Relaxed structures: PbGeP2O8

In PbGeP2O8, one Ge atom in 4 was replaced by Si or In. All runs used one cell of 48 atoms, in which the atoms and the lattice relaxed.

PbGeP2O8 (C2/c), relaxed in vdW-DF3-opt1 (Quantum ESPRESSO):
{"group": "C2/c", "cell": {"a": 16.348, "b": 5.104, "c": 7.921, "beta": 114.8}, "sites": [["Ge", "4d", 0.25, 0.25, 0.5], ["O", "8f", 0.0537, 0.2829, 0.6146], ["O", "8f", 0.1495, 0.0264, 0.3679], ["O", "8f", 0.1668, 0.4658, 0.9134], ["O", "8f", 0.2267, 0.2307, 0.7077], ["P", "8f", 0.1485, 0.2398, 0.7666], ["Pb", "4e", 0, 0.3221, 0.25]]}

PbGeP2O8 (C2/c), relaxed in r2SCAN+rVV10 (our DFT code):
{"group": "C2/c", "cell": {"a": 16.307, "b": 5.068, "c": 7.897, "beta": 114.69}, "sites": [["Ge", "4d", 0.25, 0.25, 0.5], ["O", "8f", 0.0544, 0.2822, 0.6168], ["O", "8f", 0.1511, 0.0247, 0.3688], ["O", "8f", 0.1676, 0.4672, 0.9115], ["O", "8f", 0.2252, 0.232, 0.7044], ["P", "8f", 0.1488, 0.2402, 0.7668], ["Pb", "4e", 0, 0.319, 0.25]]}

Si substituting for Ge in PbGeP2O8 (C2/c), 1 in 4, relaxed in r2SCAN (our DFT code):
{"group": "P-1", "cell": {"a": 8.621, "b": 9.062, "c": 9.416, "alpha": 105.48, "beta": 100.86, "gamma": 115.66}, "sites": [["Ge", "1d", 0.5, 0, 0], ["Ge", "1f", 0.5, 0, 0.5], ["Ge", "1g", 0, 0.5, 0.5], ["O", "2i", 0.0324, 0.7183, 0.0891], ["O", "2i", 0.0676, 0.7278, 0.6406], ["O", "2i", 0.126, 0.5716, 0.8838], ["O", "2i", 0.1322, 0.0198, 0.6349], ["O", "2i", 0.1523, 0.5962, 0.3991], ["O", "2i", 0.1539, 0.0453, 0.1683], ["O", "2i", 0.1857, 0.4893, 0.6331], ["O", "2i", 0.207, 0.5564, 0.1433], ["O", "2i", 0.2791, 0.9427, 0.3528], ["O", "2i", 0.3108, 0.0093, 0.87], ["O", "2i", 0.3314, 0.4429, 0.319], ["O", "2i", 0.3503, 0.9062, 0.104], ["O", "2i", 0.367, 0.4795, 0.867], ["O", "2i", 0.3703, 0.9206, 0.6221], ["O", "2i", 0.4272, 0.7702, 0.8618], ["O", "2i", 0.4671, 0.7713, 0.4014], ["P", "2i", 0.2067, 0.9073, 0.175], ["P", "2i", 0.2228, 0.9228, 0.6874], ["P", "2i", 0.2734, 0.5748, 0.8159], ["P", "2i", 0.2857, 0.5866, 0.3178], ["Pb", "2i", 0.2112, 0.2094, 0.4599], ["Pb", "2i", 0.285, 0.287, 0.0339], ["Si", "1c", 0, 0.5, 0]]}

Si substituting for Ge in PbGeP2O8 (C2/c), 1 in 4, relaxed in PBEsol (our DFT code):
{"group": "P-1", "cell": {"a": 8.622, "b": 9.026, "c": 9.436, "alpha": 105.34, "beta": 101.11, "gamma": 115.37}, "sites": [["Ge", "1d", 0.5, 0, 0], ["Ge", "1f", 0.5, 0, 0.5], ["Ge", "1g", 0, 0.5, 0.5], ["O", "2i", 0.0303, 0.7187, 0.0873], ["O", "2i", 0.0673, 0.7284, 0.6423], ["O", "2i", 0.125, 0.5713, 0.8829], ["O", "2i", 0.1314, 0.0214, 0.6336], ["O", "2i", 0.1524, 0.5984, 0.3995], ["O", "2i", 0.1546, 0.0481, 0.1676], ["O", "2i", 0.1858, 0.4862, 0.6323], ["O", "2i", 0.2083, 0.5573, 0.1433], ["O", "2i", 0.2772, 0.9418, 0.3526], ["O", "2i", 0.3107, 0.0124, 0.8709], ["O", "2i", 0.3303, 0.44, 0.3195], ["O", "2i", 0.3502, 0.904, 0.1037], ["O", "2i", 0.3683, 0.4782, 0.8683], ["O", "2i", 0.3714, 0.9203, 0.6234], ["O", "2i", 0.4275, 0.7696, 0.8602], ["O", "2i", 0.4693, 0.7704, 0.4029], ["P", "2i", 0.2063, 0.9077, 0.1742], ["P", "2i", 0.223, 0.9241, 0.6875], ["P", "2i", 0.2733, 0.5735, 0.8158], ["P", "2i", 0.2859, 0.5862, 0.3185], ["Pb", "2i", 0.2083, 0.2065, 0.4567], ["Pb", "2i", 0.288, 0.2897, 0.0368], ["Si", "1c", 0, 0.5, 0]]}

Si substituting for Ge in PbGeP2O8 (C2/c), 1 in 4, relaxed in vdW-DF3-opt1 (Quantum ESPRESSO):
{"group": "P-1", "cell": {"a": 8.545, "b": 9.024, "c": 9.39, "alpha": 105.38, "beta": 100.28, "gamma": 115.42}, "sites": [["Ge", "1d", 0.5, 0, 0], ["Ge", "1f", 0.5, 0, 0.5], ["Ge", "1g", 0, 0.5, 0.5], ["O", "2i", 0.0289, 0.7178, 0.0918], ["O", "2i", 0.0615, 0.7267, 0.643], ["O", "2i", 0.1256, 0.5755, 0.8816], ["O", "2i", 0.1314, 0.0228, 0.6359], ["O", "2i", 0.1506, 0.6027, 0.3967], ["O", "2i", 0.1532, 0.047, 0.1661], ["O", "2i", 0.1916, 0.4907, 0.6302], ["O", "2i", 0.2103, 0.555, 0.1399], ["O", "2i", 0.2749, 0.9434, 0.3559], ["O", "2i", 0.3049, 0.0076, 0.8727], ["O", "2i", 0.3327, 0.4416, 0.3215], ["O", "2i", 0.3522, 0.8997, 0.1064], ["O", "2i", 0.3682, 0.4756, 0.865], ["O", "2i", 0.371, 0.9155, 0.6246], ["O", "2i", 0.4339, 0.7709, 0.8598], ["O", "2i", 0.4713, 0.7715, 0.3981], ["P", "2i", 0.2054, 0.9072, 0.1762], ["P", "2i", 0.22, 0.9223, 0.6887], ["P", "2i", 0.2765, 0.5748, 0.8144], ["P", "2i", 0.2871, 0.5868, 0.3166], ["Pb", "2i", 0.2142, 0.2126, 0.4628], ["Pb", "2i", 0.2825, 0.2841, 0.0329], ["Si", "1c", 0, 0.5, 0]]}

Si substituting for Ge in PbGeP2O8 (C2/c), 1 in 4, relaxed in r2SCAN+rVV10 (our DFT code):
{"group": "P-1", "cell": {"a": 8.521, "b": 9.011, "c": 9.35, "alpha": 105.51, "beta": 100.29, "gamma": 115.57}, "sites": [["Ge", "1d", 0.5, 0, 0], ["Ge", "1f", 0.5, 0, 0.5], ["Ge", "1g", 0, 0.5, 0.5], ["O", "2i", 0.0312, 0.7178, 0.0928], ["O", "2i", 0.0627, 0.7267, 0.6406], ["O", "2i", 0.1265, 0.5749, 0.8828], ["O", "2i", 0.132, 0.022, 0.6369], ["O", "2i", 0.1509, 0.5993, 0.3969], ["O", "2i", 0.1522, 0.045, 0.1669], ["O", "2i", 0.1905, 0.4929, 0.6316], ["O", "2i", 0.2087, 0.5539, 0.1405], ["O", "2i", 0.2775, 0.9446, 0.3555], ["O", "2i", 0.306, 0.0055, 0.8714], ["O", "2i", 0.334, 0.4437, 0.3211], ["O", "2i", 0.3517, 0.903, 0.1061], ["O", "2i", 0.3672, 0.4765, 0.8643], ["O", "2i", 0.3698, 0.9171, 0.6231], ["O", "2i", 0.4325, 0.7711, 0.862], ["O", "2i", 0.4687, 0.7721, 0.3977], ["P", "2i", 0.2058, 0.9072, 0.1767], ["P", "2i", 0.2202, 0.9218, 0.6883], ["P", "2i", 0.2761, 0.5755, 0.8149], ["P", "2i", 0.287, 0.5869, 0.3164], ["Pb", "2i", 0.2155, 0.214, 0.4645], ["Pb", "2i", 0.281, 0.2829, 0.0312], ["Si", "1c", 0, 0.5, 0]]}

In substituting for Ge in PbGeP2O8 (C2/c), 1 in 4, spin-polarized, relaxed in r2SCAN (our DFT code):
{"group": "P-1", "cell": {"a": 8.721, "b": 9.077, "c": 9.597, "alpha": 105.38, "beta": 101.52, "gamma": 114.85}, "sites": [["Ge", "1d", 0.5, 0, 0], ["Ge", "1f", 0.5, 0, 0.5], ["Ge", "1g", 0, 0.5, 0.5], ["In", "1c", 0, 0.5, 0], ["O", "2i", 0.0327, 0.7597, 0.0923], ["O", "2i", 0.0727, 0.7294, 0.6379], ["O", "2i", 0.1216, 0.0167, 0.6391], ["O", "2i", 0.1435, 0.5774, 0.8665], ["O", "2i", 0.1453, 0.594, 0.3954], ["O", "2i", 0.1978, 0.4962, 0.6226], ["O", "2i", 0.206, 0.0898, 0.1969], ["O", "2i", 0.2451, 0.5576, 0.1662], ["O", "2i", 0.2853, 0.9311, 0.3467], ["O", "2i", 0.31, 0.0076, 0.8685], ["O", "2i", 0.3359, 0.4434, 0.353], ["O", "2i", 0.3491, 0.9042, 0.0991], ["O", "2i", 0.3691, 0.938, 0.6238], ["O", "2i", 0.3803, 0.4812, 0.8494], ["O", "2i", 0.4394, 0.7758, 0.8576], ["O", "2i", 0.472, 0.7703, 0.4322], ["P", "2i", 0.2207, 0.9239, 0.1802], ["P", "2i", 0.2215, 0.9252, 0.6889], ["P", "2i", 0.2871, 0.5802, 0.804], ["P", "2i", 0.2946, 0.5872, 0.3381], ["Pb", "2i", 0.2168, 0.2192, 0.4613], ["Pb", "2i", 0.2925, 0.2978, 0.0477]]}

In substituting for Ge in PbGeP2O8 (C2/c), 1 in 4, spin-polarized, relaxed in PBEsol (our DFT code):
{"group": "P-1", "cell": {"a": 8.703, "b": 9.058, "c": 9.601, "alpha": 105.24, "beta": 101.56, "gamma": 114.66}, "sites": [["Ge", "1d", 0.5, 0, 0], ["Ge", "1f", 0.5, 0, 0.5], ["Ge", "1g", 0, 0.5, 0.5], ["In", "1c", 0, 0.5, 0], ["O", "2i", 0.029, 0.759, 0.0922], ["O", "2i", 0.0704, 0.7302, 0.6378], ["O", "2i", 0.1244, 0.0204, 0.6374], ["O", "2i", 0.1409, 0.5818, 0.8655], ["O", "2i", 0.1465, 0.5956, 0.3954], ["O", "2i", 0.1987, 0.4948, 0.6228], ["O", "2i", 0.2026, 0.0901, 0.1938], ["O", "2i", 0.246, 0.5593, 0.1642], ["O", "2i", 0.282, 0.9326, 0.3477], ["O", "2i", 0.3092, 0.0094, 0.8691], ["O", "2i", 0.3374, 0.4418, 0.3495], ["O", "2i", 0.3478, 0.9019, 0.0991], ["O", "2i", 0.3712, 0.9344, 0.625], ["O", "2i", 0.3794, 0.4818, 0.854], ["O", "2i", 0.4409, 0.7763, 0.8566], ["O", "2i", 0.4746, 0.7706, 0.43], ["P", "2i", 0.2182, 0.9239, 0.1794], ["P", "2i", 0.222, 0.9265, 0.6884], ["P", "2i", 0.2861, 0.5809, 0.8049], ["P", "2i", 0.2959, 0.5874, 0.3368], ["Pb", "2i", 0.2123, 0.2152, 0.4605], ["Pb", "2i", 0.2947, 0.3002, 0.0534]]}

In substituting for Ge in PbGeP2O8 (C2/c), 1 in 4, spin-polarized, relaxed in r2SCAN+rVV10 (our DFT code):
{"group": "P-1", "cell": {"a": 8.614, "b": 9.014, "c": 9.522, "alpha": 105.25, "beta": 101.02, "gamma": 114.74}, "sites": [["Ge", "1d", 0.5, 0, 0], ["Ge", "1f", 0.5, 0, 0.5], ["Ge", "1g", 0, 0.5, 0.5], ["In", "1c", 0, 0.5, 0], ["O", "2i", 0.0292, 0.7581, 0.0964], ["O", "2i", 0.0679, 0.7288, 0.6372], ["O", "2i", 0.1229, 0.0199, 0.6391], ["O", "2i", 0.1406, 0.5851, 0.8645], ["O", "2i", 0.1465, 0.5963, 0.3945], ["O", "2i", 0.2008, 0.0886, 0.1954], ["O", "2i", 0.201, 0.498, 0.6226], ["O", "2i", 0.2486, 0.5584, 0.1634], ["O", "2i", 0.2826, 0.9325, 0.3499], ["O", "2i", 0.3062, 0.0054, 0.8693], ["O", "2i", 0.3403, 0.444, 0.3528], ["O", "2i", 0.3487, 0.9019, 0.1009], ["O", "2i", 0.3701, 0.9331, 0.6252], ["O", "2i", 0.3756, 0.4789, 0.8527], ["O", "2i", 0.4432, 0.7764, 0.8579], ["O", "2i", 0.4752, 0.7711, 0.4285], ["P", "2i", 0.2178, 0.9233, 0.1818], ["P", "2i", 0.2198, 0.9245, 0.6892], ["P", "2i", 0.2869, 0.5817, 0.8044], ["P", "2i", 0.2973, 0.5875, 0.3361], ["Pb", "2i", 0.2179, 0.2205, 0.4626], ["Pb", "2i", 0.291, 0.2957, 0.0399]]}
